Relaxed structures from a DFT study of an adlayer of TiCp on Al-terminated γ-TiAl(110)

They can include metastable forms and reference structures, such as a clean host or a free molecule. Learned potentials proposed many of the starting structures, and made any amorphous part.

A slab (Al48C5H5Ti37, net moment 0.7 μB), relaxed in rev-vdW-DF2 with the first 48 atoms held:
95
Lattice="12.1905 0 0 -4.0635 11.2331 0 0 0 27.5" pbc="T T F"
Al 0 1.404 6
Al 4.064 1.404 6
Al 8.127 1.404 6
Al 0 4.212 6
Al 4.064 4.212 6
Al 8.127 4.212 6
Al 0 7.021 6
Al 4.064 7.021 6
Al 8.127 7.021 6
Al 0 9.829 6
Al 4.064 9.829 6
Al 8.127 9.829 6
Ti 2.032 0 7.404
Ti 6.095 0 7.404
Ti 10.159 0 7.404
Ti 2.032 2.808 7.404
Ti 6.095 2.808 7.404
Ti 10.159 2.808 7.404
Ti -2.032 5.617 7.404
Ti 2.032 5.617 7.404
Ti 6.095 5.617 7.404
Ti -2.032 8.425 7.404
Ti 2.032 8.425 7.404
Ti 6.095 8.425 7.404
Al 0 1.404 8.808
Al 4.064 1.404 8.808
Al 8.127 1.404 8.808
Al 0 4.212 8.808
Al 4.064 4.212 8.808
Al 8.127 4.212 8.808
Al 0 7.021 8.808
Al 4.064 7.021 8.808
Al 8.127 7.021 8.808
Al 0 9.829 8.808
Al 4.064 9.829 8.808
Al 8.127 9.829 8.808
Ti 2.032 0 10.212
Ti 6.095 0 10.212
Ti 10.159 0 10.212
Ti 2.032 2.808 10.212
Ti 6.095 2.808 10.212
Ti 10.159 2.808 10.212
Ti -2.032 5.617 10.212
Ti 2.032 5.617 10.212
Ti 6.095 5.617 10.212
Ti -2.032 8.425 10.212
Ti 2.032 8.425 10.212
Ti 6.095 8.425 10.212
Al -0.002 1.408 11.64
Al 4.06 1.393 11.633
Al 8.132 1.415 11.638
Al 0.019 4.203 11.64
Al 4.062 4.197 11.618
Al 8.111 4.205 11.64
Al 0.017 7.03 11.639
Al 4.064 7.035 11.617
Al 8.108 7.03 11.64
Al -0.005 9.819 11.639
Al 4.066 9.84 11.632
Al 8.128 9.824 11.64
Ti -2.028 5.617 12.942
Ti 6.096 0.001 13.045
Ti 10.158 0.021 13.048
Ti 2.037 2.804 13.049
Ti 6.087 2.81 13.047
Ti 2.102 5.615 13.016
Ti 6.02 5.617 13.016
Ti 2.042 8.425 13.046
Ti 6.085 8.428 13.047
Ti 10.161 2.845 13.094
Ti -2.033 8.389 13.096
Ti -2.033 11.211 13.05
Al 0.015 1.406 14.369
Al 4.061 1.393 14.362
Al 8.114 1.413 14.367
Al 0.069 4.22 14.404
Al 4.061 4.2 14.371
Al 8.058 4.222 14.4
Al 0.073 7.014 14.4
Al 4.064 7.032 14.37
Al 8.051 7.014 14.398
Al 0.014 9.821 14.368
Al 4.066 9.841 14.361
Al 8.107 9.826 14.369
Ti -2.033 5.629 15.574
H 8.987 3.695 17.634
H -0.512 3.953 17.631
C 9.54 4.631 17.604
C -1.232 4.767 17.59
C 8.973 5.938 17.612
C -0.927 6.162 17.588
H 7.912 6.173 17.638
H 0.069 6.598 17.614
C -2.154 6.877 17.6
H -2.26 7.96 17.571

A slab (Al48C5H5Ti37, net moment 0.7 μB), relaxed in rev-vdW-DF2 with the first 48 atoms held:
95
Lattice="12.1905 0 0 -4.0635 11.2331 0 0 0 27.5" pbc="T T F"
Al 0 1.404 6
Al 4.064 1.404 6
Al 8.127 1.404 6
Al 0 4.212 6
Al 4.064 4.212 6
Al 8.127 4.212 6
Al 0 7.021 6
Al 4.064 7.021 6
Al 8.127 7.021 6
Al 0 9.829 6
Al 4.064 9.829 6
Al 8.127 9.829 6
Ti 2.032 0 7.404
Ti 6.095 0 7.404
Ti 10.159 0 7.404
Ti 2.032 2.808 7.404
Ti 6.095 2.808 7.404
Ti 10.159 2.808 7.404
Ti -2.032 5.617 7.404
Ti 2.032 5.617 7.404
Ti 6.095 5.617 7.404
Ti -2.032 8.425 7.404
Ti 2.032 8.425 7.404
Ti 6.095 8.425 7.404
Al 0 1.404 8.808
Al 4.064 1.404 8.808
Al 8.127 1.404 8.808
Al 0 4.212 8.808
Al 4.064 4.212 8.808
Al 8.127 4.212 8.808
Al 0 7.021 8.808
Al 4.064 7.021 8.808
Al 8.127 7.021 8.808
Al 0 9.829 8.808
Al 4.064 9.829 8.808
Al 8.127 9.829 8.808
Ti 2.032 0 10.212
Ti 6.095 0 10.212
Ti 10.159 0 10.212
Ti 2.032 2.808 10.212
Ti 6.095 2.808 10.212
Ti 10.159 2.808 10.212
Ti -2.032 5.617 10.212
Ti 2.032 5.617 10.212
Ti 6.095 5.617 10.212
Ti -2.032 8.425 10.212
Ti 2.032 8.425 10.212
Ti 6.095 8.425 10.212
Al -0.003 1.393 11.632
Al 4.069 1.414 11.639
Al 8.126 1.409 11.64
Al 0 4.198 11.617
Al 4.046 4.203 11.638
Al 8.146 4.204 11.64
Al 0.002 7.036 11.618
Al 4.045 7.031 11.639
Al 8.143 7.028 11.641
Al 0.003 9.84 11.633
Al 4.065 9.825 11.639
Al 8.122 9.818 11.638
Ti 6.09 5.615 12.942
Ti 2.022 2.808 13.046
Ti 10.169 2.805 13.047
Ti -1.956 5.616 13.016
Ti 1.962 5.618 13.015
Ti -2.023 8.423 13.048
Ti 2.026 8.429 13.049
Ti -2.033 11.232 13.045
Ti 6.096 11.212 13.048
Ti 6.097 0.022 13.05
Ti 6.097 2.844 13.096
Ti 6.093 8.388 13.094
Al -0.002 1.392 14.362
Al 4.049 1.412 14.368
Al 8.147 1.407 14.369
Al 0 4.201 14.37
Al 3.99 4.219 14.398
Al 8.202 4.219 14.399
Al 0.003 7.033 14.371
Al 3.993 7.014 14.403
Al 8.196 7.01 14.401
Al 0.002 9.84 14.362
Al 4.048 9.827 14.369
Al 8.139 9.819 14.367
Ti 6.094 5.604 15.574
H 6.346 3.275 17.57
C 6.218 4.355 17.599
H 3.989 4.59 17.593
C 4.977 5.046 17.575
C 7.262 5.315 17.624
C 5.254 6.447 17.583
C 6.67 6.611 17.613
H 4.517 7.245 17.62
H 7.203 7.557 17.647
H 8.328 5.101 17.658

A slab (Al48C5H5Ti37, net moment 0.7 μB), relaxed in rev-vdW-DF2 with the first 48 atoms held:
95
Lattice="12.1905 0 0 -4.0635 11.2331 0 0 0 27.5" pbc="T T F"
Al 0 1.404 6
Al 4.064 1.404 6
Al 8.127 1.404 6
Al 0 4.212 6
Al 4.064 4.212 6
Al 8.127 4.212 6
Al 0 7.021 6
Al 4.064 7.021 6
Al 8.127 7.021 6
Al 0 9.829 6
Al 4.064 9.829 6
Al 8.127 9.829 6
Ti 2.032 0 7.404
Ti 6.095 0 7.404
Ti 10.159 0 7.404
Ti 2.032 2.808 7.404
Ti 6.095 2.808 7.404
Ti 10.159 2.808 7.404
Ti -2.032 5.617 7.404
Ti 2.032 5.617 7.404
Ti 6.095 5.617 7.404
Ti -2.032 8.425 7.404
Ti 2.032 8.425 7.404
Ti 6.095 8.425 7.404
Al 0 1.404 8.808
Al 4.064 1.404 8.808
Al 8.127 1.404 8.808
Al 0 4.212 8.808
Al 4.064 4.212 8.808
Al 8.127 4.212 8.808
Al 0 7.021 8.808
Al 4.064 7.021 8.808
Al 8.127 7.021 8.808
Al 0 9.829 8.808
Al 4.064 9.829 8.808
Al 8.127 9.829 8.808
Ti 2.032 0 10.212
Ti 6.095 0 10.212
Ti 10.159 0 10.212
Ti 2.032 2.808 10.212
Ti 6.095 2.808 10.212
Ti 10.159 2.808 10.212
Ti -2.032 5.617 10.212
Ti 2.032 5.617 10.212
Ti 6.095 5.617 10.212
Ti -2.032 8.425 10.212
Ti 2.032 8.425 10.212
Ti 6.095 8.425 10.212
Al 0.003 1.415 11.633
Al 4.065 1.4 11.639
Al 8.122 1.393 11.638
Al 0.005 4.223 11.639
Al 4.062 4.217 11.64
Al 8.124 4.201 11.632
Al -0.017 7.012 11.64
Al 4.082 7.011 11.639
Al 8.126 7.006 11.617
Al -0.018 9.838 11.641
Al 4.08 9.837 11.639
Al 8.128 9.845 11.618
Ti 2.033 8.424 12.942
Ti 2.026 0.003 13.049
Ti 10.167 -0.001 13.048
Ti 6.095 2.786 13.048
Ti 10.158 2.807 13.045
Ti 6.104 5.612 13.047
Ti 10.148 5.617 13.046
Ti -2.105 8.426 13.016
Ti 6.168 8.425 13.015
Ti 2.033 2.83 13.05
Ti 2.034 5.652 13.097
Ti 2.03 11.196 13.094
Al 0.002 1.415 14.362
Al 4.047 1.402 14.369
Al 8.139 1.395 14.367
Al -0.015 4.221 14.368
Al 4.083 4.215 14.369
Al 8.124 4.2 14.361
Al -0.074 7.028 14.399
Al 4.14 7.026 14.399
Al 8.125 7.009 14.37
Al -0.069 9.82 14.403
Al 4.133 9.82 14.4
Al 8.129 9.841 14.37
Ti 2.034 8.411 15.574
H 2.021 6.064 17.567
C 2.034 7.151 17.6
H 4.224 7.62 17.611
H -0.144 7.67 17.64
C 0.893 7.996 17.609
C 3.194 7.969 17.591
C 1.346 9.348 17.603
C 2.772 9.332 17.592
H 0.718 10.234 17.643
H 3.422 10.203 17.627

A slab (Al48C5H5Ti37, net moment 0.7 μB), relaxed in rev-vdW-DF2 with the first 48 atoms held:
95
Lattice="12.1905 0 0 -4.0635 11.2331 0 0 0 27.5" pbc="T T F"
Al 0 1.404 6
Al 4.064 1.404 6
Al 8.127 1.404 6
Al 0 4.212 6
Al 4.064 4.212 6
Al 8.127 4.212 6
Al 0 7.021 6
Al 4.064 7.021 6
Al 8.127 7.021 6
Al 0 9.829 6
Al 4.064 9.829 6
Al 8.127 9.829 6
Ti 2.032 0 7.404
Ti 6.095 0 7.404
Ti 10.159 0 7.404
Ti 2.032 2.808 7.404
Ti 6.095 2.808 7.404
Ti 10.159 2.808 7.404
Ti -2.032 5.617 7.404
Ti 2.032 5.617 7.404
Ti 6.095 5.617 7.404
Ti -2.032 8.425 7.404
Ti 2.032 8.425 7.404
Ti 6.095 8.425 7.404
Al 0 1.404 8.808
Al 4.064 1.404 8.808
Al 8.127 1.404 8.808
Al 0 4.212 8.808
Al 4.064 4.212 8.808
Al 8.127 4.212 8.808
Al 0 7.021 8.808
Al 4.064 7.021 8.808
Al 8.127 7.021 8.808
Al 0 9.829 8.808
Al 4.064 9.829 8.808
Al 8.127 9.829 8.808
Ti 2.032 0 10.212
Ti 6.095 0 10.212
Ti 10.159 0 10.212
Ti 2.032 2.808 10.212
Ti 6.095 2.808 10.212
Ti 10.159 2.808 10.212
Ti -2.032 5.617 10.212
Ti 2.032 5.617 10.212
Ti 6.095 5.617 10.212
Ti -2.032 8.425 10.212
Ti 2.032 8.425 10.212
Ti 6.095 8.425 10.212
Al -0.017 1.396 11.64
Al 4.082 1.394 11.639
Al 8.126 1.39 11.617
Al -0.018 4.221 11.641
Al 4.081 4.221 11.639
Al 8.128 4.228 11.618
Al 0.001 7.016 11.64
Al 4.058 7.01 11.638
Al 8.13 7.032 11.633
Al -0.001 9.833 11.64
Al 4.061 9.818 11.632
Al 8.132 9.84 11.639
Ti 2.037 2.808 12.942
Ti 10.148 0.001 13.046
Ti 6.166 2.808 13.015
Ti 10.084 2.809 13.017
Ti 6.103 5.616 13.047
Ti 10.152 5.62 13.049
Ti 2.031 8.403 13.048
Ti 6.095 8.425 13.045
Ti 2.04 11.229 13.047
Ti 2.034 0.036 13.097
Ti 2.03 5.58 13.094
Ti -2.031 8.446 13.05
Al -0.073 1.413 14.4
Al 4.139 1.41 14.399
Al 8.124 1.393 14.37
Al -0.069 4.204 14.403
Al 4.133 4.205 14.4
Al 8.128 4.225 14.37
Al -0.017 7.019 14.369
Al 4.076 7.013 14.367
Al 8.129 7.032 14.362
Al 0.019 9.832 14.369
Al 4.061 9.817 14.361
Al 8.113 9.838 14.368
Ti 2.036 2.797 15.574
H 1.902 0.464 17.577
C 1.98 1.549 17.604
H 4.194 1.887 17.59
C 3.187 2.296 17.576
C 0.892 2.46 17.626
C 2.846 3.683 17.579
C 1.424 3.782 17.61
H 3.546 4.513 17.609
H 0.85 4.704 17.648
H -0.162 2.198 17.666

A slab (Al48C5H5Ti37, net moment 0.7 μB), relaxed in rev-vdW-DF2 with the first 48 atoms held:
95
Lattice="12.1905 0 0 -4.0635 11.2331 0 0 0 27.5" pbc="T T F"
Al 0 1.404 6
Al 4.064 1.404 6
Al 8.127 1.404 6
Al 0 4.212 6
Al 4.064 4.212 6
Al 8.127 4.212 6
Al 0 7.021 6
Al 4.064 7.021 6
Al 8.127 7.021 6
Al 0 9.829 6
Al 4.064 9.829 6
Al 8.127 9.829 6
Ti 2.032 0 7.404
Ti 6.095 0 7.404
Ti 10.159 0 7.404
Ti 2.032 2.808 7.404
Ti 6.095 2.808 7.404
Ti 10.159 2.808 7.404
Ti -2.032 5.617 7.404
Ti 2.032 5.617 7.404
Ti 6.095 5.617 7.404
Ti -2.032 8.425 7.404
Ti 2.032 8.425 7.404
Ti 6.095 8.425 7.404
Al 0 1.404 8.808
Al 4.064 1.404 8.808
Al 8.127 1.404 8.808
Al 0 4.212 8.808
Al 4.064 4.212 8.808
Al 8.127 4.212 8.808
Al 0 7.021 8.808
Al 4.064 7.021 8.808
Al 8.127 7.021 8.808
Al 0 9.829 8.808
Al 4.064 9.829 8.808
Al 8.127 9.829 8.808
Ti 2.032 0 10.212
Ti 6.095 0 10.212
Ti 10.159 0 10.212
Ti 2.032 2.808 10.212
Ti 6.095 2.808 10.212
Ti 10.159 2.808 10.212
Ti -2.032 5.617 10.212
Ti 2.032 5.617 10.212
Ti 6.095 5.617 10.212
Ti -2.032 8.425 10.212
Ti 2.032 8.425 10.212
Ti 6.095 8.425 10.212
Al 0.018 1.396 11.641
Al 4.064 1.389 11.617
Al 8.11 1.394 11.638
Al 0.016 4.219 11.641
Al 4.066 4.228 11.618
Al 8.108 4.223 11.638
Al -0.005 7.009 11.639
Al 4.067 7.031 11.633
Al 8.129 7.017 11.64
Al -0.003 9.818 11.633
Al 4.069 9.839 11.639
Al 8.126 9.834 11.64
Ti 10.149 2.808 12.942
Ti 6.086 -0.001 13.047
Ti 2.109 2.808 13.017
Ti 6.027 2.809 13.015
Ti 2.041 5.614 13.047
Ti 6.089 5.621 13.049
Ti -2.031 8.404 13.048
Ti 2.031 8.424 13.045
Ti 6.097 8.447 13.049
Ti -2.023 11.23 13.048
Ti 10.16 0.036 13.095
Ti 10.157 5.58 13.095
Al 0.072 1.412 14.401
Al 4.064 1.393 14.37
Al 8.054 1.41 14.399
Al 0.07 4.202 14.4
Al 4.068 4.224 14.37
Al 8.055 4.207 14.402
Al 0.013 7.011 14.367
Al 4.066 7.032 14.361
Al 8.111 7.019 14.369
Al -0.002 9.817 14.361
Al 4.05 9.836 14.367
Al 8.146 9.832 14.369
Ti 10.154 2.804 15.573
H 10.718 0.576 17.607
H 8.191 1.531 17.575
C 10.431 1.625 17.611
C 9.101 2.126 17.557
C -0.869 2.731 17.649
C 9.171 3.554 17.559
C 10.546 3.922 17.615
H 8.324 4.236 17.582
H -1.256 4.938 17.628
H 0.216 2.677 17.696

A slab (Al48C10H10Ti38), relaxed in rev-vdW-DF2 with the first 48 atoms held:
106
Lattice="12.1905 0 0 -4.0635 11.2331 0 0 0 27.5" pbc="T T F"
Al 0 1.404 6
Al 4.064 1.404 6
Al 8.127 1.404 6
Al 0 4.212 6
Al 4.064 4.212 6
Al 8.127 4.212 6
Al 0 7.021 6
Al 4.064 7.021 6
Al 8.127 7.021 6
Al 0 9.829 6
Al 4.064 9.829 6
Al 8.127 9.829 6
Ti 2.032 0 7.404
Ti 6.095 0 7.404
Ti 10.159 0 7.404
Ti 2.032 2.808 7.404
Ti 6.095 2.808 7.404
Ti 10.159 2.808 7.404
Ti -2.032 5.617 7.404
Ti 2.032 5.617 7.404
Ti 6.095 5.617 7.404
Ti -2.032 8.425 7.404
Ti 2.032 8.425 7.404
Ti 6.095 8.425 7.404
Al 0 1.404 8.808
Al 4.064 1.404 8.808
Al 8.127 1.404 8.808
Al 0 4.212 8.808
Al 4.064 4.212 8.808
Al 8.127 4.212 8.808
Al 0 7.021 8.808
Al 4.064 7.021 8.808
Al 8.127 7.021 8.808
Al 0 9.829 8.808
Al 4.064 9.829 8.808
Al 8.127 9.829 8.808
Ti 2.032 0 10.212
Ti 6.095 0 10.212
Ti 10.159 0 10.212
Ti 2.032 2.808 10.212
Ti 6.095 2.808 10.212
Ti 10.159 2.808 10.212
Ti -2.032 5.617 10.212
Ti 2.032 5.617 10.212
Ti 6.095 5.617 10.212
Ti -2.032 8.425 10.212
Ti 2.032 8.425 10.212
Ti 6.095 8.425 10.212
Al 4.08 1.434 11.61
Al 8.109 1.436 11.602
Al -0.004 4.194 11.644
Al 4.061 4.215 11.634
Al 8.131 4.225 11.635
Al -0.005 7.01 11.635
Al 4.066 7.019 11.634
Al 8.13 7.041 11.644
Al 0.017 9.798 11.605
Al 4.047 9.8 11.612
Al -0.001 1.402 11.663
Al 8.127 9.832 11.663
Ti 6.095 0.001 12.957
Ti 10.029 0.009 12.969
Ti 6.097 2.823 13.043
Ti 2.03 5.593 13.04
Ti 6.097 5.643 13.039
Ti 2.03 8.412 13.044
Ti -1.904 11.229 12.967
Ti 2.044 2.769 13.098
Ti 10.142 2.782 13.088
Ti -2.033 5.618 13.05
Ti -2.016 8.456 13.091
Ti 6.082 8.468 13.099
Al 4.138 1.423 14.384
Al 8.048 1.42 14.364
Al -0.001 4.202 14.365
Al 4.08 4.224 14.354
Al 8.106 4.231 14.356
Al 0.02 7.005 14.359
Al 4.047 7.011 14.356
Al 8.127 7.035 14.367
Al 0.078 9.814 14.369
Al 3.989 9.812 14.388
Al 0.001 1.406 14.46
Al 8.123 9.833 14.46
Ti 10.113 0.039 15.622
Ti -1.991 11.204 15.62
H 7.41 1.137 16.91
H 0.707 10.214 16.979
C 8.405 0.756 17.143
C -0.292 10.591 17.197
H 4.103 1.579 17.328
H 9.641 2.618 17.301
C 3.423 0.732 17.388
C 9.557 1.541 17.43
H -1.503 8.72 17.421
H 3.975 9.78 17.371
C 4.666 10.619 17.404
C -1.436 9.803 17.501
C 2.061 0.78 17.803
C 6.02 10.572 17.842
C 10.587 0.675 17.857
C -2.486 10.672 17.873
H 1.507 1.685 18.041
H 11.585 0.986 18.145
H 6.559 9.672 18.13
H -3.484 10.358 18.159

A slab (Al48C10H10Ti38, net moment 0.9 μB), relaxed in rev-vdW-DF2 with the first 48 atoms held:
106
Lattice="12.1905 0 0 -4.0635 11.2331 0 0 0 27.5" pbc="T T F"
Al 0 1.404 6
Al 4.064 1.404 6
Al 8.127 1.404 6
Al 0 4.212 6
Al 4.064 4.212 6
Al 8.127 4.212 6
Al 0 7.021 6
Al 4.064 7.021 6
Al 8.127 7.021 6
Al 0 9.829 6
Al 4.064 9.829 6
Al 8.127 9.829 6
Ti 2.032 0 7.404
Ti 6.095 0 7.404
Ti 10.159 0 7.404
Ti 2.032 2.808 7.404
Ti 6.095 2.808 7.404
Ti 10.159 2.808 7.404
Ti -2.032 5.617 7.404
Ti 2.032 5.617 7.404
Ti 6.095 5.617 7.404
Ti -2.032 8.425 7.404
Ti 2.032 8.425 7.404
Ti 6.095 8.425 7.404
Al 0 1.404 8.808
Al 4.064 1.404 8.808
Al 8.127 1.404 8.808
Al 0 4.212 8.808
Al 4.064 4.212 8.808
Al 8.127 4.212 8.808
Al 0 7.021 8.808
Al 4.064 7.021 8.808
Al 8.127 7.021 8.808
Al 0 9.829 8.808
Al 4.064 9.829 8.808
Al 8.127 9.829 8.808
Ti 2.032 0 10.212
Ti 6.095 0 10.212
Ti 10.159 0 10.212
Ti 2.032 2.808 10.212
Ti 6.095 2.808 10.212
Ti 10.159 2.808 10.212
Ti -2.032 5.617 10.212
Ti 2.032 5.617 10.212
Ti 6.095 5.617 10.212
Ti -2.032 8.425 10.212
Ti 2.032 8.425 10.212
Ti 6.095 8.425 10.212
Al -0.013 1.41 11.638
Al 4.086 1.391 11.635
Al 8.12 1.379 11.621
Al 4.082 4.232 11.645
Al 8.123 4.216 11.614
Al -0.018 7.001 11.646
Al 8.13 7.017 11.614
Al -0.023 9.842 11.635
Al 4.077 9.824 11.638
Al 8.134 9.854 11.621
Al -0.013 4.229 11.651
Al 4.076 7.004 11.651
Ti 2.055 2.827 12.936
Ti 2.011 8.406 12.936
Ti 10.16 0.001 13.047
Ti 6.158 2.788 13.015
Ti 10.078 2.807 13.016
Ti 6.12 5.618 13.046
Ti 10.134 5.616 13.046
Ti -2.096 8.444 13.014
Ti 6.175 8.426 13.016
Ti 2.033 0.039 13.082
Ti 2.029 11.193 13.084
Ti 2.032 5.616 13.151
Al -0.061 1.426 14.388
Al 4.117 1.407 14.39
Al 8.132 1.38 14.369
Al -0.081 4.206 14.412
Al 4.149 4.208 14.409
Al 8.122 4.21 14.367
Al -0.084 7.026 14.409
Al 4.144 7.027 14.412
Al 8.131 7.023 14.366
Al -0.057 9.826 14.389
Al 4.127 9.808 14.387
Al 8.121 9.853 14.369
Ti 2.039 2.815 15.566
Ti 2.025 8.426 15.565
H 1.471 0.436 17.439
H 2.317 10.883 17.414
H 4.009 1.368 17.457
C 1.769 1.48 17.516
C 3.105 1.971 17.48
C 0.893 9.156 17.503
H -0.082 9.639 17.485
C 2.154 9.811 17.51
C 0.892 2.588 17.647
C 3.05 3.396 17.591
C 1.128 7.75 17.608
C 3.167 8.825 17.618
H -0.193 2.541 17.7
C 1.679 3.77 17.691
H 3.907 4.063 17.651
H 0.36 6.984 17.682
C 2.538 7.549 17.677
H 4.238 9.009 17.655
H 1.297 4.783 17.781
H 3.047 6.594 17.776

A slab (Al48C10H10Ti38, net moment 1 μB), relaxed in rev-vdW-DF2 with the first 48 atoms held:
106
Lattice="12.1905 0 0 -4.0635 11.2331 0 0 0 27.5" pbc="T T F"
Al 0 1.404 6
Al 4.064 1.404 6
Al 8.127 1.404 6
Al 0 4.212 6
Al 4.064 4.212 6
Al 8.127 4.212 6
Al 0 7.021 6
Al 4.064 7.021 6
Al 8.127 7.021 6
Al 0 9.829 6
Al 4.064 9.829 6
Al 8.127 9.829 6
Ti 2.032 0 7.404
Ti 6.095 0 7.404
Ti 10.159 0 7.404
Ti 2.032 2.808 7.404
Ti 6.095 2.808 7.404
Ti 10.159 2.808 7.404
Ti -2.032 5.617 7.404
Ti 2.032 5.617 7.404
Ti 6.095 5.617 7.404
Ti -2.032 8.425 7.404
Ti 2.032 8.425 7.404
Ti 6.095 8.425 7.404
Al 0 1.404 8.808
Al 4.064 1.404 8.808
Al 8.127 1.404 8.808
Al 0 4.212 8.808
Al 4.064 4.212 8.808
Al 8.127 4.212 8.808
Al 0 7.021 8.808
Al 4.064 7.021 8.808
Al 8.127 7.021 8.808
Al 0 9.829 8.808
Al 4.064 9.829 8.808
Al 8.127 9.829 8.808
Ti 2.032 0 10.212
Ti 6.095 0 10.212
Ti 10.159 0 10.212
Ti 2.032 2.808 10.212
Ti 6.095 2.808 10.212
Ti 10.159 2.808 10.212
Ti -2.032 5.617 10.212
Ti 2.032 5.617 10.212
Ti 6.095 5.617 10.212
Ti -2.032 8.425 10.212
Ti 2.032 8.425 10.212
Ti 6.095 8.425 10.212
Al 0.018 1.42 11.628
Al 4.068 1.416 11.622
Al 8.106 1.4 11.65
Al 0 4.212 11.633
Al 4.066 4.228 11.637
Al 8.125 4.197 11.637
Al -0.018 7.004 11.627
Al 4.085 7.024 11.65
Al 8.123 7.008 11.622
Al -0.015 9.825 11.62
Al 4.063 9.829 11.649
Al 8.142 9.833 11.619
Ti 2.098 0.003 13.007
Ti 2.036 2.83 13.037
Ti 10.155 5.595 13.037
Ti -2.098 8.421 13.007
Ti 2.021 8.428 12.957
Ti 6.106 11.23 12.957
Ti 6.089 2.793 13.059
Ti 10.165 2.773 13.079
Ti 6.102 5.632 13.059
Ti 2.025 5.651 13.079
Ti 6.173 8.452 13.069
Ti 1.954 11.206 13.069
Al 0.085 1.417 14.372
Al 4.039 1.419 14.373
Al 8.083 1.394 14.417
Al 0 4.212 14.356
Al 4.075 4.227 14.359
Al 8.116 4.198 14.359
Al -0.085 7.007 14.371
Al 4.107 7.031 14.416
Al 8.152 7.006 14.372
Al -0.085 9.813 14.399
Al 4.063 9.828 14.436
Al 8.212 9.844 14.398
Ti 10.233 0.031 15.594
Ti 1.958 8.391 15.594
H -0.059 1.763 17.325
H 0.058 6.642 17.309
C 11.359 1.002 17.411
C 0.83 7.402 17.401
H -3.713 10.323 17.442
C 0.613 8.813 17.491
H -0.352 9.314 17.451
C 7.513 10.823 17.487
C 9.966 1.238 17.598
H 9.478 2.209 17.604
H 2.711 6.192 17.584
C 2.223 7.164 17.587
C 1.869 9.432 17.725
C 6.257 10.201 17.714
C 2.861 8.418 17.787
H 6.091 9.128 17.785
H 2.035 10.504 17.808
C 5.265 11.215 17.786
H 4.202 11.061 17.946
H 3.924 8.57 17.95

A slab (Al48C10H10Ti38, net moment 1.1 μB), relaxed in rev-vdW-DF2 with the first 48 atoms held:
106
Lattice="12.1905 0 0 -4.0635 11.2331 0 0 0 27.5" pbc="T T F"
Al 0 1.404 6
Al 4.064 1.404 6
Al 8.127 1.404 6
Al 0 4.212 6
Al 4.064 4.212 6
Al 8.127 4.212 6
Al 0 7.021 6
Al 4.064 7.021 6
Al 8.127 7.021 6
Al 0 9.829 6
Al 4.064 9.829 6
Al 8.127 9.829 6
Ti 2.032 0 7.404
Ti 6.095 0 7.404
Ti 10.159 0 7.404
Ti 2.032 2.808 7.404
Ti 6.095 2.808 7.404
Ti 10.159 2.808 7.404
Ti -2.032 5.617 7.404
Ti 2.032 5.617 7.404
Ti 6.095 5.617 7.404
Ti -2.032 8.425 7.404
Ti 2.032 8.425 7.404
Ti 6.095 8.425 7.404
Al 0 1.404 8.808
Al 4.064 1.404 8.808
Al 8.127 1.404 8.808
Al 0 4.212 8.808
Al 4.064 4.212 8.808
Al 8.127 4.212 8.808
Al 0 7.021 8.808
Al 4.064 7.021 8.808
Al 8.127 7.021 8.808
Al 0 9.829 8.808
Al 4.064 9.829 8.808
Al 8.127 9.829 8.808
Ti 2.032 0 10.212
Ti 6.095 0 10.212
Ti 10.159 0 10.212
Ti 2.032 2.808 10.212
Ti 6.095 2.808 10.212
Ti 10.159 2.808 10.212
Ti -2.032 5.617 10.212
Ti 2.032 5.617 10.212
Ti 6.095 5.617 10.212
Ti -2.032 8.425 10.212
Ti 2.032 8.425 10.212
Ti 6.095 8.425 10.212
Al -0.018 1.402 11.643
Al 4.079 1.386 11.631
Al 8.133 1.4 11.62
Al 0 4.213 11.646
Al 4.074 4.203 11.624
Al 8.116 4.222 11.624
Al 0.017 7.023 11.645
Al 4.058 7.024 11.62
Al 8.111 7.039 11.63
Al -0.006 9.823 11.64
Al 4.064 9.829 11.629
Al 8.133 9.835 11.64
Ti 10.151 0.023 13.048
Ti 2.03 2.801 12.958
Ti 6.167 2.81 13.011
Ti -2.032 5.625 12.959
Ti 6.025 5.614 13.01
Ti 2.04 8.402 13.049
Ti 6.087 8.429 13.04
Ti 2.04 11.23 13.04
Ti 2.035 0.011 13.083
Ti 10.087 2.843 13.065
Ti 2.104 5.582 13.066
Ti -2.035 8.415 13.084
Al -0.051 1.407 14.405
Al 4.146 1.394 14.373
Al 8.112 1.398 14.372
Al -0.001 4.213 14.435
Al 4.137 4.189 14.408
Al 8.054 4.235 14.407
Al 0.05 7.018 14.406
Al 4.079 7.027 14.372
Al 8.044 7.032 14.373
Al 0.032 9.822 14.36
Al 4.064 9.829 14.352
Al 8.095 9.836 14.361
Ti 2.081 2.751 15.595
Ti 10.107 5.674 15.595
H 1.948 0.191 17.315
H 4.325 1.469 17.34
H 7.845 6.951 17.324
H -1.971 8.236 17.316
C 3.346 1.935 17.427
C 8.825 6.488 17.418
C 2.098 1.258 17.464
C -2.119 7.169 17.464
C 3.095 3.329 17.62
C 9.079 5.095 17.614
C 1.076 2.217 17.674
H 3.847 4.11 17.696
H 8.328 4.312 17.687
C -1.096 6.212 17.682
H 0.012 2.002 17.75
C 1.689 3.5 17.772
C -1.707 4.928 17.776
H -0.034 6.431 17.767
H 1.179 4.444 17.944
H -1.197 3.987 17.957
